Relaxed structures from a DFT study of the ligand transfer O* + NbF5 → O-NbF4* + F*, which hands F to a top Ti atom (originally bonded to 5 O) on bare anatase TiO2(101)

They can include metastable forms and reference structures, such as a clean host or a free molecule. Learned potentials proposed many of the starting structures, and made any amorphous part.

A slab (F5NbO128Ti64), relaxed in r2SCAN+rVV10 with the first 48 atoms held:
198
Lattice="12.7285 0 0 -3.7716 12.1569 0 0 0 30" pbc="T T F"
O 11.499 0.903 6
O 6.255 2.423 6
O 1.01 3.942 6
O 8.494 5.462 6
O 3.249 6.982 6
O -1.995 8.501 6
O 5.488 10.021 6
O 0.244 11.54 6
O 8.688 0.63 6.66
O 3.443 2.15 6.66
O 10.927 3.67 6.66
O 5.682 5.189 6.66
O 0.438 6.709 6.66
O 7.922 8.229 6.66
O 2.677 9.748 6.66
O -2.568 11.268 6.66
Ti 2.732 0.33 6.878
Ti 10.216 1.849 6.878
Ti 4.971 3.369 6.878
Ti -0.273 4.889 6.878
Ti 7.211 6.408 6.878
Ti 1.966 7.928 6.878
Ti 9.45 9.448 6.878
Ti 4.205 10.967 6.878
Ti 12.449 0.203 7.408
O 1.151 1.494 7.402
Ti 7.205 1.722 7.408
O 8.635 3.014 7.402
Ti 1.96 3.242 7.408
O 3.39 4.533 7.402
Ti 9.444 4.762 7.408
O -1.854 6.053 7.402
Ti 4.199 6.281 7.408
O 5.63 7.573 7.402
Ti -1.045 7.801 7.408
O 0.385 9.092 7.402
Ti 6.439 9.32 7.408
O 7.869 10.612 7.402
Ti 1.194 10.84 7.408
O 2.624 12.132 7.402
O 10.98 1.286 8.378
O 5.735 2.806 8.378
O 0.491 4.326 8.378
O 7.974 5.845 8.378
O 2.73 7.365 8.378
O -2.515 8.884 8.378
O 4.969 10.404 8.378
O -0.276 11.924 8.378
O 7.547 1.475 9.447
O 9.785 4.511 9.448
O -0.707 7.548 9.447
O 1.532 10.592 9.441
O 2.308 2.984 9.464
O 4.543 6.023 9.452
O 6.788 9.069 9.451
O -3.7 12.104 9.464
Ti 11.401 0.982 10.324
Ti 6.136 2.509 10.32
Ti 0.906 4.013 10.324
Ti 8.378 5.548 10.321
Ti 3.131 7.056 10.321
Ti -2.113 8.588 10.32
Ti 5.383 10.112 10.321
Ti 0.113 11.637 10.302
O 4.695 1.226 10.384
O -0.542 2.742 10.384
O 6.932 4.268 10.379
O 1.694 5.777 10.381
O 9.172 7.308 10.379
O 3.935 8.822 10.371
O -1.315 10.346 10.384
O 6.179 11.864 10.381
O 2.376 0.592 10.949
O 9.859 2.114 10.924
O -0.632 5.151 10.924
O 6.849 6.674 10.938
O 1.605 8.189 10.911
O 3.849 11.234 10.911
Ti 8.436 0.827 10.983
Ti 3.187 2.342 11.028
O 4.613 3.63 10.951
Ti 10.669 3.861 10.986
Ti 5.423 5.383 10.996
Ti 0.177 6.893 10.983
Ti 7.66 8.42 10.996
O 9.093 9.712 10.951
Ti 2.436 9.927 10.958
Ti -2.827 11.455 11.028
O 6.993 1.879 11.841
O 9.231 4.92 11.841
O 3.985 6.435 11.846
O -1.256 7.958 11.841
O 6.229 9.481 11.845
O 0.978 11 11.834
O 12.245 0.359 11.858
O 1.751 3.392 11.858
O 8.762 0.571 12.945
O 11.001 3.615 12.95
O 0.517 6.656 12.945
O 2.759 9.688 12.912
O 3.524 2.077 13.001
O 5.761 5.133 12.967
O 7.998 8.171 12.967
O -2.475 11.213 13.001
Ti 1.273 10.783 13.726
Ti 12.601 0.101 13.831
Ti 7.325 1.636 13.8
Ti 2.102 3.128 13.831
Ti 9.568 4.671 13.806
Ti 4.317 6.17 13.82
Ti -0.927 7.712 13.8
Ti 6.58 9.242 13.82
O 5.89 0.345 13.878
O 0.664 1.853 13.887
O 8.131 3.388 13.862
O 2.897 4.888 13.874
O 10.368 6.424 13.862
O 5.141 7.933 13.855
O -0.119 9.466 13.878
O 7.385 10.978 13.874
O 11.062 1.23 14.409
O 5.819 2.749 14.434
O 0.568 4.264 14.409
O 8.055 5.786 14.44
O 2.81 7.301 14.41
O -2.436 8.821 14.434
Ti 3.637 9.041 14.401
O 5.054 10.346 14.41
Ti -0.871 2.984 14.477
Ti 6.614 4.507 14.495
Ti 1.358 6.011 14.472
Ti 8.85 7.541 14.495
O -0.18 11.853 14.501
Ti 5.855 12.115 14.472
Ti 4.39 1.468 14.58
Ti -1.634 10.566 14.581
O 8.222 1.005 15.328
O 10.445 4.025 15.338
O -0.058 7.043 15.328
O 2.205 10.096 15.262
O 2.954 2.511 15.391
O 5.188 5.543 15.361
O 7.437 8.595 15.361
O -3.057 11.628 15.391
O -0.476 2.694 16.421
O 6.993 4.229 16.445
O 1.756 5.724 16.42
O 9.227 7.262 16.445
O 3.987 8.783 16.412
O 6.248 11.82 16.42
O 4.812 1.266 16.505
O -1.317 10.222 16.505
Ti 2.394 9.958 17.126
O 1.085 8.559 17.293
O 3.341 11.621 17.293
Ti 8.521 0.75 17.37
O 1.878 0.959 17.431
Ti 3.31 2.248 17.431
O 9.333 2.511 17.365
Ti 10.776 3.782 17.384
Ti 5.508 5.306 17.414
O -1.168 5.536 17.365
Ti 0.275 6.834 17.369
O 6.259 7.109 17.381
Ti 7.759 8.36 17.415
Ti -2.7 11.366 17.431
O 4.101 4.03 17.45
O 8.561 10.083 17.45
O 0.964 11.011 17.767
Ti 0.281 2.135 17.927
Ti 7.768 3.668 17.942
Ti 2.493 5.181 17.937
Ti 9.993 6.687 17.941
Ti 4.738 8.229 17.896
Ti 6.985 11.276 17.937
O 12.292 0.32 18.148
Ti 5.553 0.622 18.076
O 1.802 3.359 18.148
Ti -0.482 9.705 18.077
O 7.072 1.845 18.176
O 9.294 4.872 18.168
O 4.016 6.438 18.164
O -1.201 7.892 18.176
O 6.236 9.45 18.164
O 9.457 0.057 18.791
O 11.721 3.085 18.793
O 6.484 4.644 18.809
O 1.214 6.144 18.79
O 8.68 7.624 18.81
O 3.317 9.277 18.824
O 4.22 1.555 18.868
O -1.769 10.702 18.867
F 0.716 9.482 19.833
F 2.35 11.699 19.833
Nb 2.564 9.831 20.591
F 2.639 8.087 21.195
F 4.252 10.276 21.197
F 1.691 10.474 22.097

A slab (F5NbO128Ti64), relaxed in r2SCAN+rVV10 with the first 48 atoms held:
198
Lattice="12.7285 0 0 -3.7716 12.1569 0 0 0 30" pbc="T T F"
O 11.499 0.903 6
O 6.255 2.423 6
O 1.01 3.942 6
O 8.494 5.462 6
O 3.249 6.982 6
O -1.995 8.501 6
O 5.488 10.021 6
O 0.244 11.54 6
O 8.688 0.63 6.66
O 3.443 2.15 6.66
O 10.927 3.67 6.66
O 5.682 5.189 6.66
O 0.438 6.709 6.66
O 7.922 8.229 6.66
O 2.677 9.748 6.66
O -2.568 11.268 6.66
Ti 2.732 0.33 6.878
Ti 10.216 1.849 6.878
Ti 4.971 3.369 6.878
Ti -0.273 4.889 6.878
Ti 7.211 6.408 6.878
Ti 1.966 7.928 6.878
Ti 9.45 9.448 6.878
Ti 4.205 10.967 6.878
Ti 12.449 0.203 7.408
O 1.151 1.494 7.402
Ti 7.205 1.722 7.408
O 8.635 3.014 7.402
Ti 1.96 3.242 7.408
O 3.39 4.533 7.402
Ti 9.444 4.762 7.408
O -1.854 6.053 7.402
Ti 4.199 6.281 7.408
O 5.63 7.573 7.402
Ti -1.045 7.801 7.408
O 0.385 9.092 7.402
Ti 6.439 9.32 7.408
O 7.869 10.612 7.402
Ti 1.194 10.84 7.408
O 2.624 12.132 7.402
O 10.98 1.286 8.378
O 5.735 2.806 8.378
O 0.491 4.326 8.378
O 7.974 5.845 8.378
O 2.73 7.365 8.378
O -2.515 8.884 8.378
O 4.969 10.404 8.378
O -0.276 11.924 8.378
O 9.785 4.508 9.447
O -0.702 7.552 9.447
O 7.55 1.474 9.451
O 2.31 2.985 9.471
O 4.541 6.021 9.453
O 6.78 9.069 9.45
O 1.534 10.585 9.45
O -3.699 12.111 9.453
Ti 11.393 0.994 10.323
Ti 6.135 2.505 10.304
Ti 0.919 4.01 10.324
Ti 8.374 5.544 10.319
Ti 3.132 7.056 10.323
Ti -2.109 8.591 10.318
Ti 5.373 10.106 10.317
Ti 0.129 11.631 10.304
O 4.698 1.226 10.386
O -0.541 2.746 10.383
O 6.934 4.261 10.382
O 1.694 5.779 10.384
O 9.169 7.31 10.374
O 3.933 8.819 10.377
O -1.311 10.348 10.382
O 6.176 11.863 10.378
O 2.379 0.594 10.949
O 9.862 2.114 10.935
O 4.614 3.628 10.949
O -0.634 5.154 10.919
O 6.848 6.67 10.934
O 1.608 8.187 10.935
O 9.092 9.717 10.934
O 3.846 11.231 10.908
Ti 8.447 0.812 10.993
Ti 10.675 3.869 10.987
Ti 5.421 5.378 10.998
Ti 0.173 6.891 10.988
Ti 7.668 8.416 10.988
Ti 2.433 9.924 10.992
Ti -2.826 11.462 10.997
Ti 3.19 2.337 11.055
O 12.242 0.36 11.846
O 6.984 1.87 11.84
O 9.232 4.923 11.838
O 3.989 6.434 11.846
O -1.261 7.957 11.838
O 6.216 9.485 11.849
O 0.989 11.008 11.839
O 1.753 3.396 11.866
O 7.992 8.177 12.937
O 8.753 0.547 12.951
O 3.53 2.087 13.024
O 11.006 3.631 12.953
O 5.749 5.125 12.973
O 0.498 6.645 12.953
O 2.777 9.711 12.952
O -2.486 11.223 12.973
Ti 7.296 1.648 13.746
Ti 1.293 10.776 13.746
Ti 12.587 0.131 13.82
Ti 2.121 3.124 13.842
O 8.111 3.395 13.84
Ti 9.557 4.667 13.802
Ti 4.31 6.173 13.82
Ti -0.921 7.722 13.802
Ti 6.544 9.244 13.798
O -0.134 9.48 13.839
O 5.893 0.345 13.914
O 0.665 1.864 13.889
O 2.893 4.889 13.889
O 10.378 6.419 13.857
O 5.125 7.942 13.878
O 7.367 10.985 13.878
O 11.062 1.247 14.37
O 0.564 4.271 14.429
O 8.048 5.789 14.415
O 2.792 7.298 14.371
Ti 8.862 7.536 14.446
O -2.439 8.831 14.415
O 5.817 2.743 14.48
Ti -0.869 3.004 14.483
Ti 6.606 4.511 14.505
Ti 1.351 6.015 14.483
Ti 3.612 9.031 14.497
O 5.056 10.34 14.509
Ti -1.645 10.588 14.505
O -0.191 11.864 14.48
Ti 5.879 12.107 14.497
Ti 4.387 1.455 14.655
O 8.23 1.062 15.292
O 10.421 4.015 15.342
O -0.042 7.091 15.342
O 7.45 8.577 15.31
O 2.129 10.059 15.293
O 2.946 2.517 15.414
O 5.179 5.55 15.367
O -3.062 11.642 15.368
O -0.495 2.699 16.432
O 1.751 5.749 16.432
O 9.228 7.267 16.398
O 7.006 4.277 16.455
O 3.832 8.671 16.46
O -1.304 10.274 16.455
O 6.289 12.004 16.458
O 4.731 1.201 16.57
O 3.145 11.748 17.06
Ti 8.379 0.824 17.192
Ti 2.401 9.986 17.192
Ti 7.727 8.373 17.294
O 9.319 2.513 17.422
Ti 10.759 3.802 17.389
Ti 5.495 5.308 17.426
O -1.173 5.552 17.353
Ti 0.262 6.831 17.389
O 6.265 7.095 17.417
O 1.067 8.587 17.422
O 8.515 10.146 17.418
Ti -2.736 11.412 17.426
O 1.849 0.977 17.455
Ti 3.324 2.238 17.467
O 4.091 4.02 17.455
O 6.187 9.507 17.685
Ti 0.266 2.168 17.946
Ti 2.485 5.178 17.946
Ti 9.959 6.728 17.927
Ti 7.763 3.705 17.958
Ti 4.751 8.218 17.968
Ti -0.533 9.721 17.958
Ti 6.991 11.26 17.966
O 7.027 1.896 18.104
O 0.976 10.96 18.104
O 12.252 0.346 18.186
Ti 5.561 0.59 18.214
O 1.786 3.371 18.165
O 9.287 4.904 18.17
O 4.005 6.428 18.185
O -1.226 7.91 18.17
O 8.656 7.688 18.741
O 3.568 9.677 18.663
O 5.25 11.959 18.662
O 11.708 3.124 18.804
O 6.46 4.64 18.827
O 1.191 6.126 18.804
O -1.812 10.688 18.827
O 4.22 1.578 18.931
F 2.917 11.915 19.737
F 5.248 8.669 19.949
F 6.704 10.648 19.953
Nb 4.631 10.653 20.08
F 3.507 9.927 21.364
F 4.986 11.948 21.36

A slab (F5NbO128Ti64), relaxed in r2SCAN+rVV10 with the first 48 atoms held:
198
Lattice="12.7285 0 0 -3.7716 12.1569 0 0 0 30" pbc="T T F"
O 11.499 0.903 6
O 6.255 2.423 6
O 1.01 3.942 6
O 8.494 5.462 6
O 3.249 6.982 6
O -1.995 8.501 6
O 5.488 10.021 6
O 0.244 11.54 6
O 8.688 0.63 6.66
O 3.443 2.15 6.66
O 10.927 3.67 6.66
O 5.682 5.189 6.66
O 0.438 6.709 6.66
O 7.922 8.229 6.66
O 2.677 9.748 6.66
O -2.568 11.268 6.66
Ti 2.732 0.33 6.878
Ti 10.216 1.849 6.878
Ti 4.971 3.369 6.878
Ti -0.273 4.889 6.878
Ti 7.211 6.408 6.878
Ti 1.966 7.928 6.878
Ti 9.45 9.448 6.878
Ti 4.205 10.967 6.878
Ti 12.449 0.203 7.408
O 1.151 1.494 7.402
Ti 7.205 1.722 7.408
O 8.635 3.014 7.402
Ti 1.96 3.242 7.408
O 3.39 4.533 7.402
Ti 9.444 4.762 7.408
O -1.854 6.053 7.402
Ti 4.199 6.281 7.408
O 5.63 7.573 7.402
Ti -1.045 7.801 7.408
O 0.385 9.092 7.402
Ti 6.439 9.32 7.408
O 7.869 10.612 7.402
Ti 1.194 10.84 7.408
O 2.624 12.132 7.402
O 10.98 1.286 8.378
O 5.735 2.806 8.378
O 0.491 4.326 8.378
O 7.974 5.845 8.378
O 2.73 7.365 8.378
O -2.515 8.884 8.378
O 4.969 10.404 8.378
O -0.276 11.924 8.378
O 7.547 1.467 9.45
O 2.302 2.985 9.446
O 9.788 4.511 9.447
O -0.703 7.549 9.446
O 4.539 6.03 9.452
O 6.784 9.072 9.451
O 1.545 10.589 9.465
O -3.704 12.104 9.459
Ti 11.396 0.978 10.32
Ti 6.137 2.504 10.321
Ti 0.893 4.022 10.32
Ti 8.377 5.547 10.319
Ti 3.137 7.072 10.32
Ti -2.116 8.594 10.311
Ti 5.375 10.112 10.322
Ti 0.142 11.613 10.311
O 4.699 1.218 10.383
O -0.548 2.744 10.379
O 6.932 4.267 10.377
O 1.693 5.785 10.375
O 9.177 7.306 10.382
O 3.933 8.827 10.383
O -1.309 10.342 10.383
O 6.173 11.863 10.383
O 2.374 0.59 10.934
O 9.856 2.113 10.926
O 4.609 3.63 10.928
O -0.631 5.152 10.934
O 6.851 6.674 10.927
O 1.61 8.195 10.926
O 9.094 9.712 10.934
O 3.85 11.23 10.947
Ti 8.431 0.829 10.993
Ti 3.181 2.334 10.986
Ti 10.665 3.857 10.986
Ti 5.423 5.376 10.989
Ti 0.188 6.894 10.975
Ti 7.662 8.419 10.99
Ti 2.435 9.93 11.033
Ti -2.818 11.46 11.02
O 6.993 1.881 11.842
O 1.75 3.395 11.838
O 9.226 4.912 11.838
O -1.251 7.966 11.84
O 6.221 9.474 11.848
O 12.242 0.359 11.85
O 3.987 6.455 11.851
O 0.977 10.983 11.857
O 5.752 5.138 12.943
O 0.538 6.673 12.939
O 8.765 0.581 12.961
O 3.515 2.086 12.954
O 10.994 3.608 12.952
O 7.997 8.179 12.952
O 2.759 9.674 13.004
O -2.486 11.203 12.988
Ti 12.595 0.1 13.816
Ti 7.321 1.62 13.814
Ti 2.079 3.136 13.807
Ti 9.566 4.668 13.803
Ti 4.319 6.207 13.808
O 10.367 6.425 13.837
Ti -0.945 7.731 13.763
Ti 6.566 9.247 13.806
Ti 1.329 10.736 13.78
O 5.886 0.339 13.853
O 0.655 1.855 13.87
O 8.142 3.37 13.868
O 2.891 4.906 13.857
O 5.131 7.947 13.912
O -0.101 9.451 13.913
O 7.372 10.985 13.872
O 11.058 1.235 14.419
O 5.809 2.744 14.406
O 0.562 4.262 14.373
O 8.049 5.785 14.396
Ti 1.375 6.003 14.445
O -2.428 8.822 14.439
O 5.059 10.351 14.441
O -0.197 11.861 14.442
Ti 4.365 1.457 14.482
Ti -0.879 2.982 14.481
Ti 6.615 4.491 14.455
O 2.82 7.301 14.507
Ti 8.851 7.535 14.473
Ti 5.851 12.117 14.49
Ti 3.65 9.056 14.617
Ti -1.619 10.585 14.572
O 2.951 2.504 15.345
O 10.45 4.041 15.346
O 5.207 5.535 15.327
O -0.091 7.005 15.31
O 7.451 8.599 15.34
O 8.172 0.961 15.356
O 2.204 10.163 15.367
O -3.054 11.643 15.37
O 4.774 1.204 16.43
O -0.467 2.716 16.43
O 7.009 4.213 16.396
O 1.664 5.641 16.416
O 9.21 7.221 16.411
O 6.256 11.863 16.425
O -1.265 10.319 16.498
O 3.986 8.894 16.56
O 0.97 8.631 17.138
Ti 0.194 6.915 17.232
Ti 5.51 5.302 17.337
Ti 2.449 9.857 17.275
Ti 8.538 0.738 17.405
O 1.869 0.999 17.405
Ti 3.293 2.255 17.401
O 9.338 2.493 17.375
Ti 10.77 3.785 17.393
O 4.05 4.029 17.35
O -1.142 5.527 17.428
O 6.288 7.09 17.39
Ti 7.772 8.394 17.357
O 8.606 10.105 17.394
Ti -2.691 11.389 17.404
O 3.348 11.568 17.491
Ti 5.532 0.619 17.931
Ti 0.275 2.15 17.942
Ti 7.749 3.656 17.91
Ti 2.508 5.164 17.88
Ti 9.96 6.683 17.929
Ti 7.019 11.286 17.921
O 4.017 6.375 17.99
O 6.292 9.495 18.038
O 12.311 0.339 18.148
O 7.057 1.836 18.138
O 9.275 4.866 18.146
O -1.245 7.909 18.062
Ti -0.488 9.749 18.097
O 1.019 10.99 18.078
O 1.801 3.387 18.196
Ti 4.862 8.139 18.157
O 9.504 0.061 18.806
O 4.25 1.579 18.803
O 11.704 3.081 18.805
O 6.442 4.605 18.753
O 1.359 6.458 18.758
O 8.694 7.666 18.775
O 2.977 8.8 18.857
O -1.8 10.724 18.864
F 0.488 9.036 19.761
F 5.197 8.007 19.9
Nb 2.02 7.781 20.26
F 3.161 6.367 20.65
F 0.64 7.096 21.311
F 2.642 8.898 21.593

A slab (F5NbO128Ti64), relaxed in r2SCAN+rVV10 with the first 48 atoms held:
198
Lattice="12.7285 0 0 -3.7716 12.1569 0 0 0 30" pbc="T T F"
O 11.499 0.903 6
O 6.255 2.423 6
O 1.01 3.942 6
O 8.494 5.462 6
O 3.249 6.982 6
O -1.995 8.501 6
O 5.488 10.021 6
O 0.244 11.54 6
O 8.688 0.63 6.66
O 3.443 2.15 6.66
O 10.927 3.67 6.66
O 5.682 5.189 6.66
O 0.438 6.709 6.66
O 7.922 8.229 6.66
O 2.677 9.748 6.66
O -2.568 11.268 6.66
Ti 2.732 0.33 6.878
Ti 10.216 1.849 6.878
Ti 4.971 3.369 6.878
Ti -0.273 4.889 6.878
Ti 7.211 6.408 6.878
Ti 1.966 7.928 6.878
Ti 9.45 9.448 6.878
Ti 4.205 10.967 6.878
Ti 12.449 0.203 7.408
O 1.151 1.494 7.402
Ti 7.205 1.722 7.408
O 8.635 3.014 7.402
Ti 1.96 3.242 7.408
O 3.39 4.533 7.402
Ti 9.444 4.762 7.408
O -1.854 6.053 7.402
Ti 4.199 6.281 7.408
O 5.63 7.573 7.402
Ti -1.045 7.801 7.408
O 0.385 9.092 7.402
Ti 6.439 9.32 7.408
O 7.869 10.612 7.402
Ti 1.194 10.84 7.408
O 2.624 12.132 7.402
O 10.98 1.286 8.378
O 5.735 2.806 8.378
O 0.491 4.326 8.378
O 7.974 5.845 8.378
O 2.73 7.365 8.378
O -2.515 8.884 8.378
O 4.969 10.404 8.378
O -0.276 11.924 8.378
O 7.546 1.472 9.446
O 9.785 4.511 9.445
O -0.705 7.55 9.446
O 2.307 2.983 9.459
O 4.542 6.025 9.454
O 6.785 9.07 9.454
O 1.54 10.586 9.45
O -3.7 12.106 9.459
Ti 11.397 0.982 10.324
Ti 6.134 2.51 10.318
Ti 0.904 4.016 10.324
Ti 8.375 5.55 10.318
Ti 3.133 7.061 10.322
Ti -2.114 8.59 10.318
Ti 5.378 10.11 10.322
Ti 0.129 11.625 10.299
O 4.697 1.223 10.382
O -0.543 2.743 10.381
O 6.93 4.27 10.378
O 1.695 5.779 10.382
O 9.169 7.31 10.379
O 3.934 8.822 10.375
O -1.311 10.345 10.383
O 6.177 11.863 10.382
O 2.379 0.59 10.948
O 9.859 2.113 10.924
O 4.611 3.63 10.94
O -0.632 5.151 10.924
O 6.85 6.674 10.943
O 1.607 8.19 10.922
O 9.093 9.714 10.94
O 3.848 11.231 10.921
Ti 8.434 0.826 10.982
Ti 3.185 2.337 11.016
Ti 10.669 3.861 10.982
Ti 5.421 5.381 10.998
Ti 0.178 6.895 10.982
Ti 7.661 8.422 10.998
Ti 2.44 9.924 10.995
Ti -2.822 11.458 11.016
O 6.991 1.883 11.839
O 9.231 4.919 11.835
O -1.261 7.958 11.839
O 0.987 10.993 11.835
O 12.247 0.359 11.854
O 1.752 3.389 11.854
O 3.987 6.449 11.851
O 6.216 9.475 11.851
O 8.756 0.566 12.94
O 10.999 3.617 12.946
O 0.52 6.663 12.94
O 3.532 2.088 12.991
O 5.743 5.126 12.963
O 8 8.189 12.963
O 2.769 9.68 12.968
O -2.483 11.202 12.991
Ti 1.297 10.765 13.729
Ti 12.598 0.104 13.826
Ti 7.315 1.636 13.796
Ti 2.098 3.131 13.826
O 8.124 3.39 13.849
Ti 9.563 4.675 13.797
Ti 4.309 6.187 13.819
O 10.363 6.43 13.849
Ti -0.93 7.722 13.797
Ti 6.562 9.245 13.819
O 5.89 0.346 13.866
O 0.667 1.851 13.887
O 2.892 4.897 13.871
O 5.123 7.947 13.898
O -0.12 9.466 13.866
O 7.375 10.98 13.871
O 11.062 1.235 14.394
O 0.564 4.262 14.393
O 8.046 5.793 14.4
O -0.193 11.863 14.447
O 5.819 2.74 14.471
Ti -0.877 2.988 14.474
Ti 6.614 4.505 14.483
Ti 1.355 6.012 14.463
O 2.808 7.304 14.458
Ti 8.851 7.541 14.483
O -2.427 8.823 14.471
Ti 3.633 9.044 14.534
O 5.05 10.348 14.458
Ti 5.854 12.118 14.464
Ti 4.377 1.457 14.555
Ti -1.628 10.581 14.555
O 8.216 1.012 15.319
O 10.44 4.029 15.332
O -0.067 7.046 15.319
O 2.158 10.131 15.305
O 2.959 2.503 15.379
O 5.191 5.553 15.351
O 7.429 8.59 15.352
O -3.047 11.626 15.38
O -0.483 2.698 16.422
O 7.013 4.276 16.422
O 1.708 5.701 16.405
O 9.189 7.228 16.422
O 6.255 11.872 16.405
O 4.754 1.139 16.508
O -1.214 10.316 16.508
O 3.915 8.837 16.569
Ti 2.488 9.888 17.148
Ti 8.516 0.762 17.343
Ti 0.262 6.835 17.343
O 1.037 8.609 17.274
O 3.279 11.652 17.274
O 1.87 0.965 17.435
Ti 3.301 2.243 17.433
O 9.327 2.517 17.367
Ti 10.771 3.785 17.382
O 4.087 4.008 17.394
Ti 5.472 5.312 17.378
O -1.174 5.54 17.367
O 6.237 7.125 17.438
Ti 7.742 8.394 17.378
O 8.578 10.102 17.393
Ti -2.698 11.377 17.433
Ti 0.274 2.141 17.933
Ti 7.754 3.705 17.928
Ti 2.475 5.171 17.916
Ti 9.954 6.689 17.928
Ti 6.989 11.297 17.916
Ti 5.578 0.673 18.064
O 7.053 1.882 18.118
O 3.97 6.397 18.082
O -1.243 7.9 18.117
O 6.262 9.506 18.082
Ti -0.524 9.666 18.065
O 12.299 0.327 18.161
O 1.798 3.351 18.161
O 9.286 4.879 18.175
Ti 4.827 8.164 18.237
O 1.084 10.922 18.363
O 9.437 0.057 18.765
O 11.712 3.091 18.794
O 6.444 4.634 18.782
O 1.208 6.163 18.765
O 8.678 7.666 18.783
O 4.241 1.606 18.868
O -1.812 10.668 18.867
O 3.174 9.381 18.957
F 0.535 9.008 19.921
F 2.75 12.012 19.922
F 5.117 7.951 19.966
Nb 1.992 10.253 20.213
F 0.734 11.18 21.254
F 2.901 9.582 21.665
